Relaxed crystal structures

RbGaSn3 (I4mm), relaxed in r2SCAN+rVV10:
{"group": "I4mm", "cell": {"a": 5.193, "c": 10.889}, "sites": [["Rb", "2a", 0, 0, 0], ["Ga", "2a", 0, 0, 0.3624], ["Sn", "2a", 0, 0, 0.613], ["Sn", "4b", 0, 0.5, 0.2532]]}

CsAgSn3 (I4mm), relaxed in r2SCAN+rVV10:
{"group": "I4mm", "cell": {"a": 4.982, "c": 12.105}, "sites": [["Cs", "2a", 0, 0, 0], ["Ag", "2a", 0, 0, 0.373], ["Sn", "2a", 0, 0, 0.6112], ["Sn", "4b", 0, 0.5, 0.2564]]}

BaPtSn3 (I4mm), relaxed in r2SCAN+rVV10:
{"group": "I4mm", "cell": {"a": 4.904, "c": 11.113}, "sites": [["Ba", "2a", 0, 0, 0], ["Pt", "2a", 0, 0, 0.3477], ["Sn", "2a", 0, 0, 0.5845], ["Sn", "4b", 0, 0.5, 0.2486]]}

LaCoSi3 (I4mm), relaxed in r2SCAN+rVV10:
{"group": "I4mm", "cell": {"a": 4.157, "c": 9.617}, "sites": [["La", "2a", 0, 0, 0], ["Co", "2a", 0, 0, 0.3434], ["Si", "2a", 0, 0, 0.5799], ["Si", "4b", 0, 0.5, 0.2438]]}

RbAuPb3 (I4mm), relaxed in r2SCAN+rVV10:
{"group": "I4mm", "cell": {"a": 5.12, "c": 12.105}, "sites": [["Rb", "2a", 0, 0, 0], ["Au", "2a", 0, 0, 0.3715], ["Pb", "2a", 0, 0, 0.6033], ["Pb", "4b", 0, 0.5, 0.2588]]}

BaAgSn3 (I4mm), relaxed in r2SCAN+rVV10:
{"group": "I4mm", "cell": {"a": 5.028, "c": 11.269}, "sites": [["Ba", "2a", 0, 0, 0], ["Ag", "2a", 0, 0, 0.3606], ["Sn", "2a", 0, 0, 0.6026], ["Sn", "4b", 0, 0.5, 0.2496]]}

KAgSn3 (I4mm), relaxed in r2SCAN+rVV10:
{"group": "I4mm", "cell": {"a": 4.816, "c": 12.121}, "sites": [["K", "2a", 0, 0, 0], ["Ag", "2a", 0, 0, 0.3809], ["Sn", "2a", 0, 0, 0.6068], ["Sn", "4b", 0, 0.5, 0.2573]]}

CsAgSn3 (I4mm), relaxed in r2SCAN:
{"group": "I4mm", "cell": {"a": 5.012, "c": 12.265}, "sites": [["Cs", "2a", 0, 0, 0], ["Ag", "2a", 0, 0, 0.3733], ["Sn", "2a", 0, 0, 0.6128], ["Sn", "4b", 0, 0.5, 0.2568]]}
